Relaxed structures: Pnma NiGe(011) on P-3m1 BaMg2Sb2(0001)

4 cells of NiGe(011) on 7 of BaMg2Sb2(0001), with [1-11] along [1-100]; the film is strained by +0.5% and −3.7% in the plane and +2.1% along its normal. The learned potential PET-MAD placed the film on the substrate, for up to three pairs of terminations. DFT then relaxed up to 6 Å on each side of the interface, with the rest of the substrate held and the rest of the film rigid, and the same atoms of each slab alone.

The interface (21 Ba, 64 Ge, 42 Mg, 64 Ni and 42 Sb atoms), relaxed in r2SCAN+rVV10:
233
Lattice="0 8.2721 0 -16.7156 -4.136 0 0 0 48" pbc="T T F"
Mg -14.332 -2.755 6.715
Mg -11.944 1.381 6.715
Mg -7.168 1.381 6.715
Mg -2.392 1.381 6.715
Mg -9.556 5.517 6.715
Mg -4.78 5.517 6.715
Mg -0.004 5.517 6.715
Sb -11.942 -1.378 7.248
Sb -7.166 -1.378 7.248
Sb -14.33 2.758 7.248
Sb -9.554 2.758 7.248
Sb -4.778 2.758 7.248
Sb -0.002 2.758 7.248
Sb -2.39 6.894 7.248
Ba -14.326 0.003 9.553
Ba -9.55 0.003 9.553
Ba -4.775 0.003 9.553
Ba 0.001 0.003 9.553
Ba -11.938 4.139 9.553
Ba -7.162 4.139 9.553
Ba -2.387 4.139 9.553
Sb -14.328 -2.757 11.735
Sb -11.94 1.379 11.735
Sb -7.164 1.379 11.735
Sb -2.388 1.379 11.735
Sb -9.552 5.515 11.735
Sb -4.776 5.515 11.735
Sb 0 5.515 11.735
Mg -11.94 -1.379 12.613
Mg -7.164 -1.379 12.613
Mg -14.328 2.757 12.613
Mg -9.552 2.757 12.613
Mg -4.776 2.757 12.613
Mg 0 2.757 12.613
Mg -2.388 6.893 12.613
Mg -14.328 -2.757 14.631
Mg -11.94 1.379 14.631
Mg -7.164 1.379 14.631
Mg -2.388 1.379 14.631
Mg -9.552 5.515 14.631
Mg -4.776 5.515 14.631
Mg 0 5.515 14.631
Sb -11.94 -1.379 15.508
Sb -7.164 -1.379 15.508
Sb -14.328 2.757 15.508
Sb -9.552 2.757 15.508
Sb -4.776 2.757 15.508
Sb 0 2.757 15.508
Sb -2.388 6.893 15.508
Ba -14.328 0 17.696
Ba -9.552 0 17.696
Ba -4.776 0 17.696
Ba 0 0 17.696
Ba -11.94 4.136 17.696
Ba -7.164 4.136 17.696
Ba -2.388 4.136 17.696
Sb -14.328 -2.757 19.884
Sb -11.94 1.379 19.884
Sb -7.164 1.379 19.884
Sb -2.388 1.379 19.884
Sb -9.552 5.515 19.884
Sb -4.776 5.515 19.884
Sb 0 5.515 19.884
Mg -11.94 -1.379 20.761
Mg -7.164 -1.379 20.761
Mg -14.328 2.757 20.761
Mg -9.552 2.757 20.761
Mg -4.776 2.757 20.761
Mg 0 2.757 20.761
Mg -2.388 6.893 20.761
Mg -14.328 -2.757 22.78
Mg -11.94 1.379 22.78
Mg -7.164 1.379 22.78
Mg -2.388 1.379 22.78
Mg -9.552 5.515 22.78
Mg -4.776 5.515 22.78
Mg 0 5.515 22.78
Sb -11.94 -1.379 23.657
Sb -7.164 -1.379 23.657
Sb -14.328 2.757 23.657
Sb -9.552 2.757 23.657
Sb -4.776 2.757 23.657
Sb 0 2.757 23.657
Sb -2.388 6.893 23.657
Ba -4.908 -0.07 25.687
Ba -7.142 4.126 25.712
Ba -2.361 4.099 25.727
Ba -9.596 0.149 25.774
Ba -14.229 -0.014 25.875
Ba -0.027 8.19 25.954
Ba -11.868 4.313 26.155
Sb -2.67 1.258 27.681
Sb -16.685 1.013 27.886
Sb -4.701 5.491 27.867
Sb -8.926 5.984 27.87
Sb -7.285 1.319 28.121
Sb -14.646 -2.723 28.284
Sb -11.897 1.637 28.36
Mg -4.905 2.71 28.596
Mg -14.464 2.793 29.1
Mg -0.525 2.458 29.175
Mg -8.202 3.781 29.333
Mg -10.745 -0.813 29.401
Mg -2.31 5.671 29.415
Mg -4.935 -0.404 29.494
Ge -13.073 -1.777 30.264
Ge -11.471 3.505 30.344
Ge -7.537 -1.809 30.404
Ge -15.786 0.522 30.437
Ge -8.832 1.255 30.448
Ge -3.036 1.442 30.407
Ge -0.435 7.624 30.387
Ge -4.827 4.566 30.509
Ni -15.29 -1.715 31.061
Ni -11.068 1.342 31.151
Ni -11.109 -2.727 31.298
Ni -6.879 0.246 31.312
Ni -2.718 3.549 31.293
Ni -2.661 7.602 31.323
Ni -5.112 2.387 31.355
Ni -13.511 4.436 31.401
Ni -13.618 0.243 31.481
Ni -15.237 2.465 31.497
Ni -6.94 4.464 31.452
Ni -9.36 -0.72 31.609
Ni -1.01 1.347 31.608
Ni -9.368 3.288 31.571
Ni -0.979 5.606 31.669
Ni -5.305 6.493 31.705
Ge -13.06 2.313 32.316
Ge -15.652 -3.646 32.404
Ge -11.562 -0.605 32.395
Ge -4.729 0.306 32.398
Ge -7.267 2.386 32.355
Ge -0.607 3.427 32.355
Ge -8.995 5.398 32.415
Ge -3.192 5.618 32.401
Ge -14.663 -0.886 33.294
Ge -7.922 -0.041 33.425
Ge -2.104 0.188 33.425
Ge -10.511 2.171 33.357
Ge -3.752 3.102 33.367
Ge -12.158 5.139 33.35
Ge -16.293 2.128 33.507
Ge -6.365 5.347 33.516
Ni -14.229 1.193 34.224
Ni -10.066 4.255 34.239
Ni -14.29 -2.99 34.291
Ni -5.853 -0.856 34.271
Ni -10.099 0.061 34.265
Ni -1.663 2.245 34.272
Ni -5.92 3.195 34.252
Ni -1.758 6.315 34.278
Ni -12.562 -1.03 34.529
Ni -16.683 0.062 34.525
Ni -8.355 2.067 34.504
Ni -12.491 3.132 34.527
Ni -16.708 -4.072 34.605
Ni -8.376 -2.025 34.603
Ni -4.144 1.112 34.566
Ni -4.196 5.197 34.565
Ge -10.542 -1.945 35.44
Ge -12.09 1.022 35.431
Ge -6.318 1.196 35.445
Ge -14.657 3.258 35.448
Ge -2.145 4.292 35.437
Ge -3.721 7.255 35.446
Ge -16.245 -2.021 35.454
Ge -7.929 4.119 35.453
Ge -13.61 -2.191 36.39
Ge -6.863 -1.328 36.383
Ge -15.22 0.74 36.383
Ge -9.431 0.911 36.39
Ge -2.684 1.774 36.383
Ge -11.041 3.842 36.383
Ge -5.253 4.013 36.39
Ge -1.074 7.115 36.39
Ni -9.028 -1.209 37.259
Ni -13.174 -0.127 37.264
Ni -0.638 0.907 37.264
Ni -4.849 1.893 37.259
Ni -8.995 2.975 37.264
Ni -13.207 3.961 37.259
Ni -0.67 4.995 37.259
Ni -4.817 6.077 37.264
Ni -11.48 -2.386 37.579
Ni -15.574 -1.264 37.588
Ni -3.038 -0.23 37.588
Ni -7.302 0.716 37.579
Ni -11.396 1.838 37.588
Ni -15.659 2.784 37.579
Ni -3.123 3.818 37.579
Ni -7.217 4.94 37.588
Ge -15.229 -3.415 38.42
Ge -11.05 -0.313 38.42
Ge -5.217 -0.115 38.422
Ge -13.575 1.953 38.422
Ge -6.871 2.789 38.42
Ge -1.038 2.987 38.422
Ge -9.396 5.056 38.422
Ge -2.692 5.891 38.42
Ge -14.155 -0.535 39.458
Ge -8.414 -0.386 39.468
Ge -1.619 0.499 39.458
Ge -9.977 2.567 39.458
Ge -4.235 2.716 39.468
Ge -12.592 4.784 39.468
Ge -5.798 5.669 39.458
Ge -0.056 5.819 39.468
Ni -16.357 -0.488 40.24
Ni -3.821 0.546 40.24
Ni -12.178 2.614 40.24
Ni -7.999 5.716 40.24
Ni -12.072 -1.422 40.266
Ni -7.893 1.68 40.266
Ni -16.251 3.748 40.266
Ni -3.714 4.783 40.266
Ni -14.642 -2.542 40.483
Ni -6.263 -0.473 40.455
Ni -10.463 0.56 40.483
Ni -14.621 1.595 40.455
Ni -2.084 2.629 40.455
Ni -6.284 3.662 40.483
Ni -10.442 4.697 40.455
Ni -2.105 6.764 40.483
Ge -9.912 -1.522 41.339
Ge -12.656 0.596 41.346
Ge -5.733 1.58 41.339
Ge -0.119 1.631 41.346
Ge -14.091 3.648 41.339
Ge -8.477 3.699 41.346
Ge -1.554 4.682 41.339
Ge -4.298 6.801 41.346

The strained slab of Pnma NiGe(011) alone (64 Ge and 64 Ni atoms), relaxed in r2SCAN+rVV10:
128
Lattice="0 8.2721 0 -16.7156 -4.136 0 0 0 24" pbc="T T F"
Ge -13.028 -1.771 6.499
Ge -7.411 -1.736 6.515
Ge -15.769 0.332 6.515
Ge -8.849 1.332 6.499
Ge -3.232 1.367 6.515
Ge -11.59 3.433 6.514
Ge -4.67 4.434 6.499
Ge -0.49 7.535 6.498
Ni -15.207 -1.739 7.421
Ni -11.028 1.363 7.421
Ni -6.849 4.465 7.421
Ni -2.67 7.567 7.42
Ni -6.896 0.315 7.457
Ni -15.253 2.382 7.458
Ni -2.717 3.417 7.457
Ni -11.075 5.483 7.457
Ni -9.328 -0.681 7.651
Ni -13.625 0.246 7.656
Ni -1.089 1.281 7.655
Ni -5.149 2.421 7.652
Ni -9.447 3.349 7.655
Ni -13.507 4.489 7.651
Ni -0.97 5.523 7.651
Ni -5.268 6.451 7.656
Ge -15.708 -3.743 8.425
Ge -11.529 -0.643 8.424
Ge -4.741 0.253 8.422
Ge -13.098 2.321 8.421
Ge -7.351 2.461 8.425
Ge -0.562 3.355 8.422
Ge -8.92 5.424 8.422
Ge -3.171 5.563 8.425
Ge -14.657 -0.866 9.489
Ge -7.94 -0.012 9.49
Ge -2.12 0.168 9.488
Ge -16.298 2.056 9.49
Ge -10.478 2.236 9.489
Ge -3.762 3.091 9.49
Ge -12.119 5.158 9.49
Ge -6.3 5.338 9.489
Ni -14.287 -3.012 10.347
Ni -10.108 0.091 10.346
Ni -5.929 3.193 10.347
Ni -10.036 4.3 10.35
Ni -1.75 6.295 10.347
Ni -5.856 -0.87 10.35
Ni -14.215 1.198 10.35
Ni -1.679 2.232 10.351
Ni -16.714 -4.115 10.627
Ni -8.335 -2.018 10.639
Ni -12.535 -1.014 10.627
Ni -16.693 0.05 10.639
Ni -4.156 1.084 10.638
Ni -8.357 2.089 10.627
Ni -12.515 3.153 10.64
Ni -4.178 5.191 10.627
Ge -16.253 -2.065 11.519
Ge -10.5 -1.919 11.521
Ge -12.074 1.037 11.519
Ge -6.321 1.183 11.52
Ge -14.68 3.251 11.521
Ge -7.895 4.139 11.52
Ge -2.143 4.285 11.521
Ge -3.716 7.242 11.52
Ge -13.611 -2.19 12.466
Ge -6.863 -1.327 12.459
Ge -15.22 0.741 12.459
Ge -9.432 0.912 12.466
Ge -2.684 1.776 12.459
Ge -11.041 3.844 12.459
Ge -5.253 4.014 12.466
Ge -1.074 7.117 12.466
Ni -9.028 -1.207 13.335
Ni -13.175 -0.125 13.34
Ni -0.638 0.909 13.34
Ni -4.849 1.895 13.335
Ni -8.996 2.977 13.34
Ni -13.207 3.963 13.335
Ni -0.67 4.997 13.335
Ni -4.817 6.079 13.34
Ni -11.48 -2.384 13.655
Ni -15.575 -1.262 13.664
Ni -3.038 -0.228 13.664
Ni -7.302 0.718 13.655
Ni -11.396 1.84 13.664
Ni -15.659 2.786 13.655
Ni -3.123 3.82 13.655
Ni -7.217 4.942 13.664
Ge -15.229 -3.413 14.496
Ge -11.05 -0.311 14.496
Ge -5.217 -0.113 14.498
Ge -13.575 1.955 14.498
Ge -6.871 2.791 14.496
Ge -1.038 2.989 14.498
Ge -9.396 5.057 14.498
Ge -2.692 5.893 14.496
Ge -14.156 -0.533 15.534
Ge -8.414 -0.384 15.543
Ge -1.619 0.501 15.534
Ge -9.977 2.569 15.534
Ge -4.235 2.718 15.543
Ge -12.593 4.786 15.543
Ge -5.798 5.671 15.534
Ge -0.056 5.82 15.543
Ni -12.072 -1.42 16.342
Ni -16.357 -0.486 16.316
Ni -3.821 0.548 16.316
Ni -7.893 1.682 16.342
Ni -12.178 2.616 16.316
Ni -16.251 3.75 16.342
Ni -3.715 4.784 16.342
Ni -8 5.718 16.316
Ni -6.263 -0.471 16.53
Ni -14.621 1.597 16.53
Ni -2.084 2.631 16.53
Ni -10.442 4.699 16.53
Ni -14.642 -2.54 16.559
Ni -10.463 0.562 16.559
Ni -6.284 3.664 16.559
Ni -2.105 6.766 16.559
Ge -9.912 -1.52 17.415
Ge -12.656 0.598 17.422
Ge -5.733 1.582 17.415
Ge -0.119 1.632 17.422
Ge -14.091 3.65 17.415
Ge -8.477 3.7 17.422
Ge -1.554 4.684 17.415
Ge -4.298 6.802 17.422
